Relaxed structures: amorphous Si81B19 oxynitride with 73% N

A learned potential made each cell by melting and quenching, and DFT then relaxed it at 0 K.

A cell of the glass, with its volume free (B8N44O16Si35), relaxed in r2SCAN+rVV10:
103
Lattice="10.3904 0 0 0 10.3904 0 0 0 10.3904" pbc="T T T"
N 8.937 4.447 0.18
Si 4.224 2.129 0.317
N 6.235 8.396 0.403
B 5.871 4.207 0.466
O 0.964 9.515 0.699
Si 9.67 5.807 0.844
O 4.772 3.555 0.922
N 6.531 5.323 0.996
Si 1.736 2.551 1.143
O 8.335 6.931 1.418
N 4.279 9.403 1.406
N 3.159 1.481 1.5
O 2.339 4.061 1.509
Si 5.096 7.827 1.648
N 3.773 6.676 1.872
O 0.637 2.042 2.222
Si 3.409 5.003 2.332
Si 0.785 9.267 2.28
N 10.268 5.624 2.367
Si 7.11 6.055 2.371
Si 3.443 0.105 2.511
O 9.568 9.335 2.608
N 1.233 7.724 2.728
O 6.156 7.3 2.853
O 8.487 2.506 2.999
O 4.703 4.479 3.178
B 0.302 6.745 3.151
Si 2.73 7.13 3.23
N 1.87 10.174 3.233
O 7.301 0.1 3.445
Si 10.039 2.251 3.464
N 7.79 4.988 3.585
N 2.423 5.524 3.699
Si 9.536 5.099 3.816
Si 8.791 9.98 3.893
Si 7.472 3.295 4.007
N 4.522 10.378 3.974
N 5.942 2.466 4.137
N 0.163 3.714 4.169
Si 6.055 0.741 4.346
N 9.956 0.788 4.389
N 10.124 6.613 4.482
N 3.435 8.045 4.493
Si 4.725 3.659 4.57
Si 1.717 4.363 4.7
B 4.171 9.24 4.793
Si 1.064 10.388 4.78
N 3.094 3.291 5.04
N 8.711 8.839 5.195
O 8.173 3.143 5.476
O 1.975 1.004 5.583
O 5.364 4.564 5.735
Si 10.019 7.772 5.76
N 6.596 0.268 5.903
B 3.241 7.785 5.926
N 0.859 9.088 5.975
O 1.04 4.846 6.099
Si 2.833 2.145 6.27
N 4.275 9.047 6.305
Si 7.695 9.391 6.428
B 5.948 5.42 6.644
O 4.229 1.461 6.807
N 2.718 6.837 6.776
B 7.135 1.027 7.034
Si 7.897 3.561 7.032
N 7.327 5.194 6.973
N 5.12 6.487 7.201
N 7.116 8.009 7.194
B 3.731 6.066 7.336
N 9.691 6.886 7.272
Si 0.51 4.06 7.391
Si 5.443 8.127 7.45
N 1.76 2.795 7.508
Si 4.039 10.344 7.521
N 6.835 2.313 7.602
N 8.051 0.113 7.664
Si 8.015 6.591 7.714
Si 1.153 9.618 7.663
N 9.395 3.505 7.924
N 2.507 0.184 8.145
O 3.742 4.847 8.055
N 0.185 0.423 8.492
Si 0.607 6.641 8.538
N 1.146 8.264 8.645
N 4.995 9.392 8.619
Si 2.582 3.964 8.682
N 1.201 5.021 8.654
Si 1.559 1.526 8.845
Si 8.972 0.24 9.067
Si 6.806 2.191 9.348
N 7.722 6.391 9.374
N 3.076 2.584 9.555
Si 9.486 3.047 9.739
N 6.604 3.838 9.702
N 8.398 1.684 9.842
N 8.908 9.062 9.906
Si 0.186 8.538 10.039
N 0.702 2.484 10.102
B 7.532 5.018 10.148
N 5.562 1.15 10.175
N 0.089 6.844 10.223
Si 5.278 9.77 10.312
Si 7.772 7.798 10.362

A cell of the glass, with its volume free (B8N42O15Si33), relaxed in r2SCAN+rVV10:
98
Lattice="10.2592 0 0 0 10.2592 0 0 0 10.2592" pbc="T T T"
B 2.037 0.024 0.124
N 7.351 5.296 0.093
Si 7.706 3.668 0.283
O 5.863 8.955 0.839
N 9.317 3.628 0.863
N 1.534 4.78 0.872
N 5.15 6.475 1.021
N 0.633 7.404 1.245
Si 6.819 6.237 1.343
Si 2.193 8.153 1.306
O 2.881 2.177 1.389
N 6.582 2.99 1.413
N 2.566 9.888 1.423
B 0.797 5.95 1.49
Si 6.318 1.3 1.579
N 7.996 7.539 1.751
Si 2.375 3.631 1.911
Si 6.981 8.901 2.085
O 7.457 0.222 2.158
N 3.874 4.401 2.276
Si 4.066 6.151 2.279
Si 3.272 0.923 2.383
Si 9.617 7.248 2.415
Si 5.493 3.838 2.468
Si 9.855 3.927 2.526
N 10.073 5.605 2.483
N 2.823 7.298 2.607
N 4.987 1.163 2.707
N 6.665 5.275 2.797
N 1.1 3.123 3.041
N 6.459 8.332 3.631
N 8.796 3.622 3.843
N 2.498 1.127 3.949
N 4.585 6.406 3.898
O 10.018 7.861 3.894
B 5.653 1.677 3.984
B 1.3 1.988 3.999
N 5.934 3.101 3.987
Si 6.218 6.616 4.021
Si 7.247 4.227 4.184
Si 3.339 7.508 4.216
N 3.967 9.064 4.689
N 6.171 0.735 4.933
Si 5.708 9.285 4.876
N 0.296 1.744 5.057
N 6.89 5.572 5.223
Si 2.77 10.183 5.225
Si 9.567 3.121 5.289
Si 0.633 7.816 5.328
N 2.176 6.915 5.394
N 1.215 9.447 5.458
O 0.274 4.293 5.936
N 8.681 10.139 5.877
Si 0.076 0.32 6.057
Si 7.449 1.1 6.093
N 8.145 2.738 6.219
B 5.835 5.359 6.208
N 6.45 8.525 6.233
O 4.827 6.264 6.259
N 9.622 7.456 6.522
O 3.374 0.474 6.646
Si 3.239 6.228 6.641
Si 8.233 8.643 6.621
N 2.99 4.539 6.94
N 5.818 4.208 7.043
Si 1.367 4.097 7.169
O 1.572 2.507 7.349
O 6.775 0.948 7.543
Si 7.45 3.8 7.461
N 8.146 5.311 7.659
N 0.278 0.298 7.824
Si 9.612 6.187 7.843
Si 4.355 3.923 7.942
Si 6.119 8.528 7.946
N 3.36 7.085 8.041
Si 3.912 0.657 8.181
O 7.76 8.856 8.186
N 4.617 2.248 8.325
N 0.495 4.938 8.444
O 1.242 8.277 8.369
Si 1.235 1.509 8.559
B 0.661 9.459 8.723
N 4.992 9.605 8.711
Si 6.216 1.798 8.815
N 6.008 7.068 8.812
B 2.417 7.687 8.872
N 7.406 2.988 8.99
Si 7.506 6.249 8.982
N 2.597 0.692 9.238
O 9.011 6.964 9.159
O 4.327 4.889 9.276
Si 4.411 6.576 9.548
O 0.77 2.525 9.704
Si 0.402 4.063 10.02
O 0.739 9.821 10.09
B 5.604 9.817 10.053
N 6.056 0.88 10.234
N 2.984 7.57 10.183

A cell of the glass, with its volume free (B8N42O17Si34), relaxed in r2SCAN+rVV10:
101
Lattice="10.5431 0 0 0 10.5431 0 0 0 10.5431" pbc="T T T"
B 8.074 3.073 0.799
O 2.595 4.472 0.839
N 4.632 10.133 0.772
Si 5.003 8.559 0.98
B 10.444 7.647 1.115
N 0.478 1.855 1.164
Si 0.115 0.162 1.319
Si 2.219 1.468 1.312
O 9.143 3.78 1.283
O 9.137 7.206 1.272
N 5.095 5.542 1.443
N 1.779 10.319 1.384
N 7.386 0.306 1.467
N 6.855 3.021 1.629
N 3.553 7.807 1.609
B 7.097 9.609 1.683
N 6.642 8.321 1.841
Si 2.275 8.848 2.127
Si 10.264 3.056 2.183
Si 6.207 4.482 2.332
N 0.752 7.936 2.259
Si 2.301 4.171 2.418
Si 7.888 7.137 2.358
Si 6.763 1.477 2.488
Si 3.995 6.439 2.508
O 9.818 10.028 2.523
N 2.847 2.528 2.561
O 0.708 4.249 2.615
O 5.153 1.37 2.761
N 7.432 5.565 2.812
N 3.049 5.306 3.437
Si 10.212 8.666 3.411
O 9.804 2.218 3.477
Si 4.3 2.499 3.516
N 5.231 3.978 3.707
N 8.777 7.774 3.729
N 2.829 9.323 3.656
N 4.691 7.008 4.029
N 7.396 1.215 4.078
B 7.73 5.103 4.228
Si 4.201 8.618 4.507
O 5.584 9.537 4.539
Si 8.623 2.357 4.627
Si 4.516 5.353 4.616
N 8.104 3.902 4.708
N 0.301 9.024 4.943
O 3.929 2.001 5.01
B 8.481 7.144 4.961
Si 1.906 9.619 5.117
Si 6.75 10.509 5.098
N 7.427 6.26 5.168
N 1.587 0.557 5.852
N 3.25 8.935 5.919
N 8.136 9.75 5.935
Si 2.781 1.766 6.097
O 9.392 7.297 6.104
N 9.276 1.684 6.154
N 1.503 2.883 6.252
N 5.114 5.356 6.315
Si 9.687 9.033 6.255
N 6.355 0.879 6.561
Si 0.379 1.583 6.636
O 0.016 4.832 6.622
Si 6.728 6.002 6.671
O 2.597 5.367 6.789
Si 8.071 0.651 6.924
Si 1.459 4.283 7.152
Si 9.658 5.993 7.222
B 3.7 8.771 7.23
Si 3.97 5.844 7.54
N 3.54 1.636 7.638
Si 5.115 0.787 7.742
N 8.138 5.58 7.756
N 6.41 7.283 7.795
N 3.76 7.491 7.844
N 10.227 9.364 7.764
N 4.618 9.68 7.999
O 0.076 6.617 8.344
N 0.529 1.55 8.454
N 8.226 0.697 8.57
Si 5.164 8.152 8.557
Si 2.261 2.102 8.826
N 1.891 3.803 8.782
Si 7.579 6.73 8.936
N 4.265 5.206 9.199
N 5.827 1.347 9.289
Si 9.775 8.92 9.281
Si 9.615 1.338 9.4
B 7.303 1.443 9.424
O 8.357 8.081 9.405
B 0.795 6.951 9.471
Si 2.68 4.882 9.838
O 1.902 6.293 9.808
O 6.973 5.726 10.094
N 5.311 7.669 10.14
N 8.274 2.26 10.185
N 3.071 1.677 10.327
Si 5.357 5.952 10.349
N 0.297 8.008 10.285
O 9.882 10.405 10.344
Si 4.597 0.861 10.37

A cell of the glass, with its volume free (B8N42O15Si33), relaxed in r2SCAN+rVV10:
98
Lattice="10.369 0 0 0 10.369 0 0 0 10.369" pbc="T T T"
N 3.577 8.16 0.105
Si 4.822 0.769 0.319
B 0.792 6.277 0.261
N 5.902 6.974 0.296
N 5.888 9.768 0.398
Si 9.408 8.265 0.588
N 9.806 2.261 0.919
Si 5.112 8.348 0.892
B 2.533 7.796 1.001
N 5.69 2.022 1.072
Si 5.666 3.7 1.144
Si 0.136 3.801 1.121
N 8.611 6.797 1.122
O 1.779 3.595 1.176
N 4.277 4.793 1.302
Si 1.961 10.342 1.335
N 1.893 6.367 1.351
N 3.587 0.461 1.486
N 9.384 9.513 1.706
Si 2.676 4.761 1.855
N 1.955 8.708 1.934
Si 9.706 0.86 2.183
O 1.056 0.955 2.178
N 6.693 3.702 2.527
N 9.978 4.706 2.518
N 4.79 8.523 2.514
O 8.065 1.288 2.612
Si 6.596 1.915 2.584
Si 8.986 6.131 2.64
Si 1.387 7.438 2.888
Si 4.381 10.193 2.88
N 10.106 7.383 3.266
Si 9.263 8.949 3.382
N 2.207 4.499 3.503
N 5.5 0.988 3.615
B 6.901 4.634 3.607
N 7.523 5.967 3.574
N 9.91 0.09 3.871
Si 0.452 4.089 3.909
Si 4.12 7.981 4.009
O 9.946 2.709 4.118
N 2.589 6.983 4.07
B 2.038 5.61 4.402
N 7.891 8.486 4.354
N 3.788 9.671 4.443
B 7.076 7.117 4.518
O 6.452 4.086 4.815
N 5.475 7.367 4.82
Si 9.901 1.279 5.034
Si 4.992 0.334 5.143
N 0.775 5.226 5.158
Si 7.864 9.486 5.79
O 6.233 9.854 5.921
O 0.713 1.867 6.008
N 7.183 6.38 6.112
N 8.805 0.532 6.172
Si 6.377 4.802 6.236
Si 5.47 7.128 6.495
N 4.521 0.994 6.631
Si 0.732 5.508 6.844
N 4.921 5.501 6.751
O 2.325 5.772 7.039
N 8.434 8.461 7.021
Si 8.337 6.816 7.308
N 10.104 6.838 7.312
B 9.862 8.342 7.337
B 9.546 0.372 7.449
O 6.978 3.841 7.381
Si 0.657 2.349 7.559
Si 3.612 5.037 7.693
N 4.92 8.317 7.69
N 0.067 9.603 7.731
Si 5.288 10.174 7.71
N 0.331 4.076 7.783
Si 3.607 1.761 7.889
O 3.611 3.42 7.872
N 1.982 1.362 8.111
O 2.432 8.76 8.2
N 9.738 1.522 8.316
O 6.803 10.266 8.253
Si 1.512 10.079 8.571
N 7.706 6.085 8.73
Si 3.622 7.804 8.786
Si 7.32 4.413 8.887
N 4.438 0.785 9.036
B 9.986 4.372 9.062
N 3.725 6.048 9.069
N 8.72 3.672 9.404
Si 9.048 2.03 9.794
N 8.187 8.541 9.794
Si 7.253 9.931 9.773
N 6.002 4.374 9.954
O 7.961 0.932 10.183
N 0.209 5.053 10.18
Si 7.525 6.989 10.183
O 1.387 10.197 10.184
Si 4.88 5.655 10.274
O 0.4 7.56 10.257

A cell of the glass, with its volume free (B8N44O16Si35), relaxed in r2SCAN+rVV10:
103
Lattice="10.3828 0 0 0 10.3828 0 0 0 10.3828" pbc="T T T"
Si 4.943 7.741 0.179
Si 6.185 2.152 0.313
Si 0.889 1.044 0.391
Si 2.431 4.752 0.362
N 7.094 3.695 0.576
N 8.529 8.764 0.59
N 5.901 6.399 0.879
Si 8.822 6.956 0.92
N 1.067 9.778 0.891
N 3.387 0.499 1.044
N 2.828 3.181 0.986
N 8.798 2.006 1.199
N 0.076 7.258 1.246
B 8.306 3.37 1.332
Si 10.091 8.899 1.312
Si 2.638 9.36 1.529
O 2.312 5.797 1.64
N 4.102 8.285 1.551
N 5.615 1.499 1.767
N 1.016 1.916 1.881
B 2.381 2.417 2.13
B 4.222 1.011 2.244
N 9.257 3.958 2.306
Si 9.912 2.372 2.435
N 8.205 6.288 2.423
Si 1.21 6.684 2.445
Si 6.54 6.42 2.494
B 6.076 0.503 2.643
N 1.919 8.409 2.901
O 6.591 8.121 3.008
Si 4.909 8.651 2.987
N 3.302 1.878 3.142
N 7.384 0.171 3.177
N 4.868 10.279 3.16
O 9.668 9.059 3.27
Si 9.326 5.28 3.415
O 7.072 2.855 3.547
N 0.423 5.932 3.691
N 5.825 5.508 3.809
Si 8 9.103 3.785
N 9.523 1.601 3.918
Si 7.857 1.532 4.078
Si 1.003 9.092 4.161
Si 6.841 4.216 4.435
N 4.523 7.865 4.452
N 1.364 0.357 4.672
Si 2.863 1.336 4.699
N 8.414 4.769 4.915
Si 4.726 6.225 5.011
Si 0.078 1.378 5.336
O 1.093 8.022 5.386
N 3.146 5.702 5.52
N 8.097 8.97 5.509
N 2.468 2.732 5.618
O 6.011 3.492 5.631
N 3.993 0.345 5.652
Si 4.251 9.004 5.65
N 7.637 1.246 5.76
N 10.346 2.974 5.999
Si 2.17 7.05 6.233
B 1.285 3.228 6.354
Si 9.121 4.131 6.415
Si 3.131 4.171 6.381
O 5.511 6.091 6.426
Si 8.506 0.019 6.65
Si 6.807 2.467 6.604
O 5.656 9.247 6.637
N 3.321 8.207 6.763
N 10.111 0.507 6.861
Si 7.185 8.46 6.902
Si 4.829 0.421 7.139
O 7.941 3.36 7.302
O 4.324 3.747 7.341
N 1.726 4.164 7.306
O 5.814 1.587 7.515
N 9.666 5.219 7.621
B 6.256 5.962 7.576
N 7.352 6.922 7.56
N 1.447 6.774 7.765
N 7.818 9.603 8.001
B 0.699 7.932 8.229
Si 0.908 5.217 8.289
Si 3.072 8.852 8.327
Si 0.61 0.407 8.435
Si 8.786 6.449 8.393
N 1.371 9.204 8.411
O 3.961 10.263 8.371
O 9.761 7.76 8.543
N 6.075 5.074 8.695
Si 4.594 4.125 8.91
N 1.846 1.409 9.353
O 3.727 7.908 9.464
N 3.554 5.141 9.618
N 9.871 0.795 9.739
N 4.813 2.534 9.705
Si 7.46 9.612 9.756
O 0.952 4.898 9.887
O 6.084 8.744 9.901
N 7.301 0.935 10.006
N 8.325 6.036 9.984
Si 6.819 5.246 10.237
Si 3.301 1.868 10.276
B 8.661 1.264 10.364

A cell of the glass, with its volume free (B8N44O16Si35), relaxed in r2SCAN+rVV10:
103
Lattice="10.5255 0 0 0 10.5255 0 0 0 10.5255" pbc="T T T"
Si 4.789 2.5 0.017
Si 2.028 8.242 0.1
B 6.905 4.264 0.181
Si 4.565 6.747 0.447
N 5.796 1.125 0.504
B 10.243 4.52 0.539
N 9.921 5.885 0.934
N 3.331 7.753 1.044
O 0.7 7.925 0.989
Si 8.305 6.383 1.167
N 7.959 8.153 1.22
N 7.452 3.656 1.291
Si 0.371 2.006 1.505
N 0.498 3.726 1.471
B 0.495 6.643 1.47
N 1.992 1.351 1.617
N 4.651 2.974 1.638
N 4.247 5.559 1.687
B 4.003 4.166 2.057
Si 5.586 1.591 2.184
N 1.463 6.045 2.361
Si 3.054 6.677 2.381
Si 8.128 2.865 2.498
N 9.621 1.738 2.652
Si 1.333 4.37 2.792
Si 7.454 8.102 2.845
Si 2.854 0.744 2.93
O 2.906 3.962 2.874
N 7.976 6.447 2.924
O 5.813 8.341 2.907
N 4.577 0.474 3.005
O 2.125 9.829 3.119
N 6.895 1.904 3.283
O 8.821 3.969 3.55
N 3.413 7.442 3.848
Si 8.708 5.485 4.117
O 8.02 9.03 4.101
Si 4.881 8.24 4.243
Si 9.92 2.133 4.315
N 0.768 3.388 4.275
Si 2.295 8.76 4.329
N 3.027 1.574 4.542
Si 4.474 0.595 4.75
B 7.087 1.617 4.695
N 10.315 5.923 4.657
N 0.882 8.545 5.085
N 8.4 2.064 5.245
Si 2.194 2.866 5.224
N 3.82 9.464 5.158
O 0.257 1.225 5.446
N 2.547 4.572 5.435
N 5.995 0.946 5.502
N 6.047 7.908 5.474
Si 0.69 4.834 5.646
N 7.774 5.436 5.552
Si 10.515 7.326 5.644
Si 7.672 8.657 5.671
N 5.323 5.148 5.959
B 6.696 4.662 6.152
N 8.897 7.553 6.284
O 9.961 4.058 6.438
Si 3.837 4.666 6.55
B 7.985 6.43 6.549
Si 5.48 6.758 6.622
Si 8.698 2.987 6.68
O 1.015 6.298 6.818
Si 3.744 8.955 6.93
Si 0.522 1.602 7.021
N 1.856 2.652 6.952
N 3.85 7.182 7.034
N 7.632 9.755 6.982
Si 6.156 0.187 7.146
N 7.127 3.636 7.055
O 4.438 3.08 7.33
O 2.173 8.868 7.409
N 6.896 6.49 7.552
N 4.798 9.935 7.641
N 9.596 2.04 7.821
Si 2.419 6.509 7.887
O 1.273 0.597 7.983
N 3.025 4.889 8.101
Si 6.02 2.978 8.155
Si 2.927 3.118 8.235
N 6.45 1.368 8.35
O 10.175 9.187 8.251
Si 8.531 9.207 8.379
Si 1.183 9.615 8.44
Si 6.884 6.742 9.242
O 1.941 7.192 9.298
N 8.193 7.821 9.328
Si 9.675 2.405 9.487
N 5.307 7.179 9.632
N 3.196 2.179 9.675
N 5.796 3.656 9.708
O 9.899 4.008 9.826
N 7.964 10.045 9.837
Si 7.085 0.941 9.913
N 1.948 9.814 9.981
O 8.251 2.056 10.105
Si 1.975 1.008 10.409
N 0.329 1.554 10.358
N 7.322 5.622 10.475
B 7.991 8.742 10.456
